Relaxed structures from a DFT study of these cases:
- Ni in place of one W atom in the top plane of the W(110) surface
- Ni in place of one W atom 2.2 Å below the W(110) surface
- Ni in place of one W atom 4.4 Å below the W(110) surface

They can include metastable forms, forms that only their symmetry keeps from distorting, and reference structures, such as a clean host or a free molecule. Many lattices were held, and may come from another functional. Learned potentials proposed many of the starting structures, and made any amorphous part.

A slab (1 Ni and 47 W atoms), relaxed in rev-vdW-DF2 with the first 16 atoms held:
48
Lattice="7.7703 0 0 -2.5901 7.3259 0 0 0 24.7" pbc="T T F"
W 0 0 5.5
W 2.59 0.916 5.5
W 5.18 1.831 5.5
W 0 2.747 5.5
W 2.59 3.663 5.5
W 5.18 4.579 5.5
W 0 5.494 5.5
W 2.59 6.41 5.5
W 3.885 0 7.743
W 6.475 0.916 7.743
W 1.295 1.831 7.743
W 3.885 2.747 7.743
W -1.295 3.663 7.743
W 1.295 4.579 7.743
W 3.885 5.494 7.743
W -1.295 6.41 7.743
W 0 0 9.992
W 2.591 0.917 9.985
W 5.179 1.832 9.988
W 0 2.747 9.989
W 2.591 3.662 9.988
W 5.18 4.578 9.985
W 0 5.494 9.992
W 2.59 6.41 9.989
W 3.884 0 12.229
W 6.471 0.918 12.224
W 1.296 1.83 12.229
W 3.885 2.747 12.236
W -1.296 3.663 12.229
W 1.299 4.575 12.224
W 3.886 5.494 12.229
W -1.295 6.41 12.226
W 7.752 0.012 14.46
W 2.571 0.888 14.493
W 5.175 1.834 14.482
W 0 2.747 14.489
W 2.595 3.659 14.482
W 5.2 4.606 14.493
W 0.018 5.481 14.46
W 2.59 6.41 14.489
Ni -1.296 6.41 16.465
W 3.901 0.01 16.634
W 6.477 0.913 16.629
W 1.3 1.849 16.634
W 3.885 2.746 16.637
W 6.47 3.643 16.634
W 1.293 4.579 16.63
W 3.869 5.482 16.634

A slab (1 Ni and 47 W atoms), relaxed in rev-vdW-DF2 with the first 16 atoms held:
48
Lattice="7.7703 0 0 -2.5901 7.3259 0 0 0 24.7" pbc="T T F"
W 0 0 5.5
W 2.59 0.916 5.5
W 5.18 1.831 5.5
W 0 2.747 5.5
W 2.59 3.663 5.5
W 5.18 4.579 5.5
W 0 5.494 5.5
W 2.59 6.41 5.5
W 3.885 0 7.743
W 6.475 0.916 7.743
W 1.295 1.831 7.743
W 3.885 2.747 7.743
W -1.295 3.663 7.743
W 1.295 4.579 7.743
W 3.885 5.494 7.743
W -1.295 6.41 7.743
W -0.001 0 9.987
W 2.59 0.916 10.002
W 5.181 1.831 9.987
W 0.003 2.745 9.98
W 2.59 3.663 9.987
W 5.18 4.579 9.99
W 0.001 5.494 9.987
W 2.587 6.412 9.979
W 3.882 0.002 12.223
W 6.475 0.915 12.219
W 1.299 1.829 12.223
W 3.9 2.768 12.241
W -1.292 3.661 12.219
W 1.295 4.578 12.219
W 3.882 5.496 12.218
W -1.31 6.389 12.241
Ni 5.179 4.578 14.337
W 2.59 0.915 14.454
W 5.18 1.853 14.478
W -0.029 2.768 14.458
W 2.611 3.67 14.478
W -0.02 5.487 14.478
W 2.62 6.389 14.458
W 5.18 7.304 14.478
W 6.475 0.916 16.627
W 1.294 1.832 16.613
W 3.913 2.787 16.576
W -1.269 3.644 16.616
W 1.295 4.579 16.628
W 3.859 5.513 16.616
W -1.324 6.37 16.576
W 1.296 7.325 16.613

A slab (1 Ni and 47 W atoms), relaxed in rev-vdW-DF2 with the first 16 atoms held:
48
Lattice="7.7703 0 0 -2.5901 7.3259 0 0 0 24.7" pbc="T T F"
W 0 0 5.5
W 2.59 0.916 5.5
W 5.18 1.831 5.5
W 0 2.747 5.5
W 2.59 3.663 5.5
W 5.18 4.579 5.5
W 0 5.494 5.5
W 2.59 6.41 5.5
W 3.885 0 7.743
W 6.475 0.916 7.743
W 1.295 1.831 7.743
W 3.885 2.747 7.743
W -1.295 3.663 7.743
W 1.295 4.579 7.743
W 3.885 5.494 7.743
W -1.295 6.41 7.743
W 7.767 0.002 9.984
W 2.575 0.894 10.003
W 5.177 1.834 9.98
W 0 2.747 9.983
W 2.593 3.661 9.98
W 5.196 4.6 10.003
W 0.003 5.492 9.984
W 2.59 6.41 9.983
W 6.498 0.9 12.205
W 1.295 1.823 12.212
W 3.885 2.747 12.207
W -1.296 3.672 12.212
W 1.272 4.595 12.205
W 3.893 5.497 12.212
Ni -1.293 6.412 12.155
W 1.287 7.323 12.212
W 2.576 0.896 14.425
W 0 2.747 14.446
W 5.193 4.598 14.425
W -0.004 5.497 14.436
W 2.59 6.41 14.446
W -2.587 7.323 14.436
W 5.181 1.831 14.454
W 2.589 3.663 14.454
W 6.48 0.911 16.622
W 1.29 1.827 16.605
W 3.884 2.747 16.594
W -1.292 3.667 16.605
W 1.288 4.583 16.622
W 3.886 5.5 16.605
W -1.296 6.41 16.606
W 1.292 7.32 16.605
